Relaxed structures from a DFT study of WF6 adsorbed on α-cristobalite SiO2(101) with 4.9 Si-CH3 per nm²

They can include metastable forms and reference structures, such as a clean host or a free molecule. Learned potentials proposed many of the starting structures, and made any amorphous part.

A slab (C8F6H32O56Si32W), relaxed in r2SCAN+rVV10 with the first 40 atoms held:
135
Lattice="12.8567 0 0 -2.0524 12.6918 0 0 0 30" pbc="T T F"
H 7.08 2.814 5
H 3.353 5.987 5
H -0.375 9.16 5
H 8.755 12.333 5
H 1.73 0.184 5.474
H 10.859 3.357 5.474
H 7.132 6.53 5.474
H 3.405 9.703 5.474
O 5.86 1.102 6.332
O 2.133 4.275 6.332
O 11.262 7.448 6.332
O 7.535 10.621 6.332
Si 6.589 2.542 6.355
Si 2.862 5.715 6.355
Si -0.866 8.888 6.355
Si 8.264 12.061 6.355
Si 2.254 0.294 6.843
O 9.267 0.518 6.773
Si 11.383 3.467 6.843
O 5.539 3.691 6.773
Si 7.656 6.64 6.843
O 1.812 6.864 6.773
Si 3.929 9.813 6.843
O 10.941 10.037 6.773
O 0 2.816 6.898
O 9.129 5.989 6.898
O 5.402 9.162 6.898
O 1.675 12.335 6.898
Si 5.232 0.017 7.345
O 2.383 1.84 7.29
Si 1.505 3.19 7.345
O 11.512 5.013 7.29
Si 10.634 6.363 7.345
O 7.785 8.186 7.29
Si 6.907 9.536 7.345
O 4.058 11.358 7.29
O 7.806 2.577 7.414
O 4.078 5.75 7.414
O 0.351 8.923 7.414
O 9.48 12.096 7.414
Si 9.104 1.72 7.846
Si 5.375 4.893 7.839
Si 1.648 8.066 7.841
Si 10.777 11.239 7.839
O 10.408 2.673 7.865
O 6.68 5.845 7.865
O 2.954 9.018 7.865
O -0.774 12.191 7.865
O 5.274 0.632 8.841
O 1.553 3.81 8.84
O 10.671 6.983 8.841
O 6.956 10.147 8.842
O 8.906 1.134 9.335
O 5.157 4.288 9.315
O 1.434 7.468 9.321
O 10.562 10.634 9.317
Si 4.737 0.36 10.338
O 0.255 2.104 10.335
Si 1.013 3.53 10.335
Si 10.143 6.704 10.341
Si 6.418 9.883 10.339
O 9.4 5.272 10.356
O 5.655 8.463 10.373
O 1.935 11.623 10.361
O 5.391 11.059 10.745
Si 9.538 1.28 10.816
O 3.704 1.524 10.764
O 7.274 3.763 10.808
Si 5.811 4.444 10.781
O -0.019 4.692 10.767
O 3.548 6.933 10.818
Si 2.085 7.615 10.79
O 9.106 7.861 10.783
O -0.177 10.103 10.814
Si -1.64 10.786 10.783
O 11.002 0.602 10.869
O 5.97 5.998 11.205
O 2.241 9.166 11.227
O -1.483 12.339 11.208
Si 12.51 0.984 11.342
O 9.682 2.828 11.27
Si 8.755 4.163 11.349
Si 5.037 7.321 11.345
Si 1.309 10.495 11.344
O 5.948 0.394 11.412
O 2.218 3.551 11.418
O 11.359 6.737 11.41
O 7.629 9.913 11.414
O 4.839 3.701 11.832
O 1.118 6.864 11.839
O 10.248 10.04 11.834
Si 5.211 12.238 11.848
O 8.556 0.526 11.854
Si 3.547 2.72 11.853
Si -0.182 5.891 11.854
Si 8.948 9.07 11.859
C 12.512 1.581 13.087
C 8.631 4.784 13.079
H 7.927 5.618 13.104
C 4.959 7.861 13.108
C 1.22 11.068 13.095
H 11.672 2.26 13.24
H 0.394 11.773 13.207
H 0.568 2.122 13.338
H 4.085 8.496 13.264
H 5.839 8.427 13.417
H 2.132 11.567 13.425
H 9.581 5.131 13.484
C 5.001 11.546 13.542
C 3.405 2.086 13.577
C -0.357 5.26 13.575
C 8.781 8.467 13.591
H 4.256 10.75 13.55
H 2.624 1.336 13.689
H 8.241 4.002 13.732
H 11.7 4.526 13.67
H 7.943 7.784 13.724
H 12.406 0.744 13.781
H 4.863 6.993 13.764
H 1.032 10.223 13.761
H 4.354 1.631 13.871
H 0.574 4.782 13.888
H 9.692 7.943 13.888
H 5.943 11.123 13.898
H 4.68 12.314 14.248
H 3.199 2.904 14.271
H -0.561 6.081 14.265
H 8.644 9.312 14.27
F 9.946 0.259 14.538
F 7.861 1.797 14.895
F 10.238 2.771 15.218
W 9.328 1.324 15.899
F 6.347 12.586 16.587
F 10.801 0.872 16.903
F 8.717 2.365 17.287

A slab (C8F6H32O56Si32W), relaxed in r2SCAN+rVV10 with the first 40 atoms held:
135
Lattice="12.8567 0 0 -2.0524 12.6918 0 0 0 30" pbc="T T F"
H 7.08 2.814 5
H 3.353 5.987 5
H -0.375 9.16 5
H 8.755 12.333 5
H 1.73 0.184 5.474
H 10.859 3.357 5.474
H 7.132 6.53 5.474
H 3.405 9.703 5.474
O 5.86 1.102 6.332
O 2.133 4.275 6.332
O 11.262 7.448 6.332
O 7.535 10.621 6.332
Si 6.589 2.542 6.355
Si 2.862 5.715 6.355
Si -0.866 8.888 6.355
Si 8.264 12.061 6.355
Si 2.254 0.294 6.843
O 9.267 0.518 6.773
Si 11.383 3.467 6.843
O 5.539 3.691 6.773
Si 7.656 6.64 6.843
O 1.812 6.864 6.773
Si 3.929 9.813 6.843
O 10.941 10.037 6.773
O 0 2.816 6.898
O 9.129 5.989 6.898
O 5.402 9.162 6.898
O 1.675 12.335 6.898
Si 5.232 0.017 7.345
O 2.383 1.84 7.29
Si 1.505 3.19 7.345
O 11.512 5.013 7.29
Si 10.634 6.363 7.345
O 7.785 8.186 7.29
Si 6.907 9.536 7.345
O 4.058 11.358 7.29
O 7.806 2.577 7.414
O 4.078 5.75 7.414
O 0.351 8.923 7.414
O 9.48 12.096 7.414
Si 9.104 1.72 7.845
Si 5.375 4.893 7.839
Si 1.648 8.066 7.841
Si 10.777 11.239 7.84
O 10.408 2.674 7.865
O 6.68 5.845 7.865
O 2.954 9.018 7.865
O -0.774 12.191 7.865
O 5.275 0.631 8.842
O 1.552 3.811 8.84
O 10.671 6.976 8.843
O 6.954 10.149 8.842
O 8.907 1.13 9.332
O 5.158 4.291 9.317
O 1.435 7.467 9.321
O 10.563 10.635 9.317
Si 4.737 0.355 10.337
O 0.256 2.103 10.332
Si 1.013 3.529 10.334
Si 10.146 6.705 10.345
Si 6.419 9.88 10.34
O 9.399 5.275 10.374
O 5.664 8.455 10.369
O 1.934 11.619 10.356
Si 9.54 1.276 10.812
O 3.703 1.518 10.765
O 7.276 3.759 10.808
Si 5.812 4.441 10.783
O -0.02 4.69 10.768
O 3.552 6.933 10.815
Si 2.088 7.613 10.789
O 9.111 7.866 10.78
O -0.178 10.1 10.815
Si -1.639 10.786 10.784
O 5.386 11.048 10.755
O 11.004 0.597 10.867
O 5.97 5.993 11.215
O 2.241 9.164 11.228
O -1.479 12.339 11.207
Si 12.512 0.982 11.34
O 9.686 2.824 11.263
Si 5.04 7.32 11.344
Si 1.31 10.492 11.342
O 5.945 0.387 11.415
O 2.22 3.55 11.414
Si 8.755 4.155 11.354
O 11.363 6.74 11.411
O 7.63 9.913 11.414
O 8.555 0.525 11.847
O 4.841 3.693 11.832
O 1.122 6.859 11.838
O 10.248 10.044 11.837
Si 3.546 2.716 11.852
Si -0.179 5.89 11.854
Si 8.949 9.071 11.858
Si 5.212 12.235 11.851
C 12.513 1.581 13.084
C 8.627 4.744 13.097
H 7.904 5.559 13.148
C 4.957 7.874 13.103
C 1.224 11.069 13.093
H 11.667 2.253 13.238
H 4.103 8.538 13.241
H 0.392 11.767 13.207
H 0.564 2.13 13.332
H 5.852 8.411 13.419
H 2.133 11.576 13.417
H 9.573 5.103 13.503
C 3.398 2.085 13.576
C -0.355 5.26 13.575
C 8.783 8.458 13.587
H 4.248 10.797 13.602
C 5.018 11.568 13.557
H 2.617 1.333 13.684
H 8.262 3.936 13.735
H 11.7 4.529 13.672
H 7.956 7.761 13.709
H 12.416 0.744 13.778
H 4.823 7.014 13.763
H 1.046 10.224 13.762
H 4.345 1.632 13.878
H 0.576 4.781 13.889
H 9.701 7.946 13.885
H 5.957 11.124 13.895
H 3.185 2.904 14.267
H -0.556 6.083 14.265
H 8.629 9.295 14.271
H 4.742 12.361 14.256
F 9.947 0.282 14.492
F 7.913 1.736 15.254
F 10.286 2.762 15.263
W 9.528 1.252 15.992
F 11.152 0.793 16.723
F 6.698 12.448 16.726
F 9.122 2.192 17.52

A slab (C8F6H32O56Si32W), relaxed in r2SCAN+rVV10 with the first 40 atoms held:
135
Lattice="12.8567 0 0 -2.0524 12.6918 0 0 0 30" pbc="T T F"
H 7.08 2.814 5
H 3.353 5.987 5
H -0.375 9.16 5
H 8.755 12.333 5
H 1.73 0.184 5.474
H 10.859 3.357 5.474
H 7.132 6.53 5.474
H 3.405 9.703 5.474
O 5.86 1.102 6.332
O 2.133 4.275 6.332
O 11.262 7.448 6.332
O 7.535 10.621 6.332
Si 6.589 2.542 6.355
Si 2.862 5.715 6.355
Si -0.866 8.888 6.355
Si 8.264 12.061 6.355
Si 2.254 0.294 6.843
O 9.267 0.518 6.773
Si 11.383 3.467 6.843
O 5.539 3.691 6.773
Si 7.656 6.64 6.843
O 1.812 6.864 6.773
Si 3.929 9.813 6.843
O 10.941 10.037 6.773
O 0 2.816 6.898
O 9.129 5.989 6.898
O 5.402 9.162 6.898
O 1.675 12.335 6.898
Si 5.232 0.017 7.345
O 2.383 1.84 7.29
Si 1.505 3.19 7.345
O 11.512 5.013 7.29
Si 10.634 6.363 7.345
O 7.785 8.186 7.29
Si 6.907 9.536 7.345
O 4.058 11.358 7.29
O 7.806 2.577 7.414
O 4.078 5.75 7.414
O 0.351 8.923 7.414
O 9.48 12.096 7.414
Si 9.104 1.72 7.846
Si 5.375 4.893 7.839
Si 1.648 8.066 7.841
Si 10.777 11.239 7.839
O 10.409 2.673 7.865
O 6.68 5.845 7.865
O 2.954 9.018 7.865
O -0.774 12.191 7.865
O 5.273 0.632 8.841
O 1.552 3.809 8.841
O 10.67 6.985 8.841
O 6.957 10.146 8.842
O 8.904 1.137 9.337
O 5.156 4.287 9.314
O 1.434 7.467 9.321
O 10.562 10.634 9.316
Si 4.739 0.357 10.338
O 0.262 2.099 10.337
Si 1.016 3.526 10.336
O 9.41 5.262 10.347
Si 10.145 6.699 10.34
Si 6.42 9.879 10.338
O 5.657 8.459 10.372
O 1.94 11.619 10.362
O 5.391 11.054 10.743
Si 9.537 1.277 10.817
O 3.704 1.519 10.767
O 7.277 3.762 10.801
Si 5.813 4.441 10.779
O -0.019 4.686 10.771
O 3.549 6.931 10.815
Si 2.086 7.612 10.79
O 9.103 7.849 10.791
O -0.175 10.102 10.81
Si -1.639 10.782 10.782
O 11.003 0.602 10.864
O 5.97 5.994 11.204
O 2.241 9.162 11.23
O -1.485 12.334 11.212
Si 12.511 0.98 11.343
O 9.677 2.823 11.281
Si 8.756 4.163 11.345
Si 5.037 7.318 11.343
Si 1.311 10.492 11.344
O 5.952 0.394 11.41
O 2.223 3.551 11.417
O 11.362 6.733 11.408
O 7.631 9.908 11.413
O 4.844 3.696 11.831
O 1.12 6.858 11.838
O 10.252 10.029 11.831
Si 5.212 12.232 11.846
O 8.561 0.515 11.854
Si 3.55 2.717 11.854
Si -0.18 5.887 11.854
Si 8.948 9.064 11.861
C 12.504 1.578 13.088
C 8.624 4.81 13.065
H 7.952 5.671 13.06
C 4.958 7.855 13.108
C 1.218 11.066 13.095
H 11.673 2.27 13.231
H 0.396 11.776 13.203
H 0.565 2.106 13.348
H 4.079 8.483 13.266
H 5.834 8.425 13.417
H 2.131 11.558 13.429
H 9.579 5.128 13.484
H 4.259 10.729 13.532
C 4.993 11.535 13.537
C 3.408 2.087 13.579
C -0.357 5.259 13.576
C 8.781 8.476 13.597
H 2.624 1.339 13.693
H 8.19 4.055 13.722
H 11.696 4.53 13.674
H 7.936 7.804 13.742
H 12.378 0.743 13.78
H 4.867 6.984 13.761
H 1.02 10.222 13.76
H 4.356 1.629 13.872
H 0.572 4.776 13.889
H 9.687 7.944 13.897
H 5.936 11.122 13.904
H 4.652 12.293 14.243
H 3.205 2.906 14.273
H -0.555 6.082 14.266
H 8.657 9.329 14.268
F 9.916 0.269 14.568
F 7.817 1.822 14.737
F 10.181 2.806 15.15
W 9.225 1.394 15.841
F 6.202 12.691 16.543
F 10.633 0.987 16.951
F 8.539 2.503 17.139

A slab (C8F6H32O56Si32W), relaxed in r2SCAN+rVV10 with the first 40 atoms held:
135
Lattice="12.8567 0 0 -2.0524 12.6918 0 0 0 30" pbc="T T F"
H 7.08 2.814 5
H 3.353 5.987 5
H -0.375 9.16 5
H 8.755 12.333 5
H 1.73 0.184 5.474
H 10.859 3.357 5.474
H 7.132 6.53 5.474
H 3.405 9.703 5.474
O 5.86 1.102 6.332
O 2.133 4.275 6.332
O 11.262 7.448 6.332
O 7.535 10.621 6.332
Si 6.589 2.542 6.355
Si 2.862 5.715 6.355
Si -0.866 8.888 6.355
Si 8.264 12.061 6.355
Si 2.254 0.294 6.843
O 9.267 0.518 6.773
Si 11.383 3.467 6.843
O 5.539 3.691 6.773
Si 7.656 6.64 6.843
O 1.812 6.864 6.773
Si 3.929 9.813 6.843
O 10.941 10.037 6.773
O 0 2.816 6.898
O 9.129 5.989 6.898
O 5.402 9.162 6.898
O 1.675 12.335 6.898
Si 5.232 0.017 7.345
O 2.383 1.84 7.29
Si 1.505 3.19 7.345
O 11.512 5.013 7.29
Si 10.634 6.363 7.345
O 7.785 8.186 7.29
Si 6.907 9.536 7.345
O 4.058 11.358 7.29
O 7.806 2.577 7.414
O 4.078 5.75 7.414
O 0.351 8.923 7.414
O 9.48 12.096 7.414
Si 9.103 1.719 7.84
Si 5.376 4.893 7.846
Si 1.648 8.066 7.839
Si 10.777 11.239 7.841
O 10.408 2.672 7.866
O 6.681 5.846 7.865
O 2.953 9.018 7.865
O -0.774 12.191 7.865
O 5.282 0.627 8.842
O 1.546 3.806 8.841
O 10.681 6.982 8.841
O 6.943 10.159 8.841
O 8.887 1.114 9.316
O 5.177 4.31 9.337
O 1.428 7.46 9.314
O 10.563 10.64 9.321
Si 4.745 0.36 10.338
Si 1.012 3.53 10.338
O 9.392 5.271 10.338
Si 10.146 6.699 10.336
O 5.684 8.435 10.346
Si 6.418 9.872 10.34
O 0.266 2.1 10.362
O 1.93 11.631 10.372
O 3.716 1.534 10.744
O 11.007 0.583 10.81
Si 9.543 1.262 10.782
Si 5.81 4.45 10.817
O -0.023 4.691 10.768
O 3.55 6.935 10.801
Si 2.086 7.614 10.779
O 9.111 7.858 10.771
O -0.178 10.103 10.814
Si -1.641 10.785 10.789
O 5.376 11.021 10.791
O 7.276 3.775 10.863
O 9.696 2.815 11.212
O 2.243 9.167 11.204
O -1.486 12.335 11.23
Si 12.493 0.973 11.344
Si 8.783 4.153 11.343
O 5.95 5.996 11.281
Si 5.029 7.336 11.344
Si 1.31 10.491 11.343
O 5.957 0.389 11.412
O 2.225 3.566 11.41
O 11.353 6.724 11.417
O 7.635 9.906 11.408
O 8.577 0.51 11.831
Si 3.537 2.713 11.846
O 1.118 6.868 11.831
O 10.25 10.03 11.838
O 4.834 3.688 11.854
Si -0.177 5.89 11.854
Si 8.949 9.059 11.854
Si 5.221 12.237 11.861
C 12.4 1.547 13.095
C 8.776 4.75 13.088
C 4.897 7.985 13.064
H 4.226 8.846 13.058
C 1.23 11.028 13.108
H 11.579 2.258 13.202
H 7.946 5.443 13.231
H 9.694 5.276 13.349
H 0.351 11.656 13.265
H 0.457 2.038 13.429
H 2.107 11.598 13.417
H 2.585 1.211 13.533
C 3.319 2.017 13.538
H 5.851 8.302 13.483
C -0.319 5.26 13.579
C 8.772 8.432 13.576
C 5.054 11.649 13.598
H 11.754 4.513 13.694
H 4.461 7.231 13.722
H 7.968 7.703 13.674
H 4.208 10.978 13.742
H 12.202 0.703 13.759
H 8.648 3.915 13.78
H 1.139 10.157 13.761
H 4.262 1.604 13.904
H 0.629 4.802 13.873
H 9.701 7.95 13.89
H 5.959 11.117 13.897
H 2.978 2.775 14.244
H -0.522 6.079 14.273
H 8.573 9.255 14.266
H 4.93 12.503 14.268
F 6.186 3.446 14.567
F 4.087 4.999 14.736
F 6.452 5.983 15.146
W 5.496 4.573 15.84
F 4.526 3.179 16.544
F 6.905 4.167 16.95
F 4.811 5.684 17.136

A slab (C8F6H32O56Si32W), relaxed in r2SCAN+rVV10 with the first 40 atoms held:
135
Lattice="12.8567 0 0 -2.0524 12.6918 0 0 0 30" pbc="T T F"
H 7.08 2.814 5
H 3.353 5.987 5
H -0.375 9.16 5
H 8.755 12.333 5
H 1.73 0.184 5.474
H 10.859 3.357 5.474
H 7.132 6.53 5.474
H 3.405 9.703 5.474
O 5.86 1.102 6.332
O 2.133 4.275 6.332
O 11.262 7.448 6.332
O 7.535 10.621 6.332
Si 6.589 2.542 6.355
Si 2.862 5.715 6.355
Si -0.866 8.888 6.355
Si 8.264 12.061 6.355
Si 2.254 0.294 6.843
O 9.267 0.518 6.773
Si 11.383 3.467 6.843
O 5.539 3.691 6.773
Si 7.656 6.64 6.843
O 1.812 6.864 6.773
Si 3.929 9.813 6.843
O 10.941 10.037 6.773
O 0 2.816 6.898
O 9.129 5.989 6.898
O 5.402 9.162 6.898
O 1.675 12.335 6.898
Si 5.232 0.017 7.345
O 2.383 1.84 7.29
Si 1.505 3.19 7.345
O 11.512 5.013 7.29
Si 10.634 6.363 7.345
O 7.785 8.186 7.29
Si 6.907 9.536 7.345
O 4.058 11.358 7.29
O 7.806 2.577 7.414
O 4.078 5.75 7.414
O 0.351 8.923 7.414
O 9.48 12.096 7.414
Si 9.104 1.722 7.839
Si 5.374 4.892 7.844
Si 1.648 8.064 7.844
Si 10.778 11.238 7.84
O 10.411 2.671 7.866
O 6.68 5.844 7.865
O 2.953 9.018 7.865
O -0.776 12.194 7.867
O 5.268 0.631 8.845
O 1.568 3.831 8.825
O 10.67 6.975 8.845
O 6.944 10.144 8.845
O 8.901 1.128 9.323
O 5.158 4.289 9.322
O 1.43 7.465 9.323
O 10.564 10.643 9.322
Si 4.737 0.343 10.343
O 0.285 2.098 10.276
Si 1.023 3.544 10.31
Si 10.134 6.701 10.344
Si 6.417 9.867 10.346
O 9.37 5.279 10.356
O 5.666 8.438 10.375
O 1.954 11.596 10.352
O -0.039 4.68 10.722
O 11.003 0.629 10.846
Si 9.525 1.292 10.799
O 3.687 1.489 10.783
O 7.263 3.753 10.83
Si 5.794 4.426 10.8
O 3.54 6.924 10.822
Si 2.072 7.595 10.799
O 9.11 7.866 10.782
O -0.173 10.111 10.821
Si -1.639 10.772 10.792
O 5.384 11.033 10.774
Si 12.52 0.973 11.228
O 9.683 2.836 11.248
O 5.945 5.975 11.243
O 2.223 9.142 11.249
O -1.494 12.337 11.213
O 5.95 0.377 11.417
O 2.22 3.561 11.387
Si 8.745 4.165 11.354
O 11.346 6.709 11.419
Si 5.027 7.314 11.356
O 7.633 9.91 11.412
Si 1.318 10.488 11.355
O 8.561 0.527 11.834
O 4.83 3.656 11.839
Si -0.196 5.851 11.844
O 1.103 6.825 11.835
O 10.253 10.029 11.838
Si 3.518 2.698 11.861
Si 8.946 9.066 11.871
Si 5.22 12.231 11.858
F 12.559 1.558 12.717
C 8.658 4.749 13.1
C 4.939 7.891 13.106
C 1.248 11.087 13.093
H 7.9 5.529 13.185
H 4.103 8.583 13.22
H 0.514 11.889 13.187
H 5.845 8.406 13.428
H 2.209 11.47 13.439
H 11.737 4.327 13.531
C -0.368 5.118 13.523
H 9.603 5.157 13.46
C 3.256 2.095 13.577
C 8.776 8.451 13.594
C 5.085 11.61 13.586
H 2.328 1.528 13.665
H 10.36 1.977 13.705
H 7.95 7.751 13.712
H 4.326 10.837 13.701
F 8.836 12.178 13.684
H 8.367 3.927 13.758
H 0.581 4.667 13.823
H 4.768 7.047 13.777
H 0.941 10.279 13.762
H 4.082 1.458 13.901
H 9.695 7.941 13.895
H 6.045 11.184 13.889
H 3.194 2.941 14.266
H -0.64 5.865 14.271
H 8.622 9.287 14.279
H 4.844 12.426 14.271
F -1.676 12.185 14.439
C 10.244 1.645 14.734
H 9.28 1.137 14.834
W 11.687 0.177 15.213
H 10.324 2.472 15.438
F -0.025 1.602 15.48
F 9.204 11.189 15.877
F 11.206 0.58 16.953
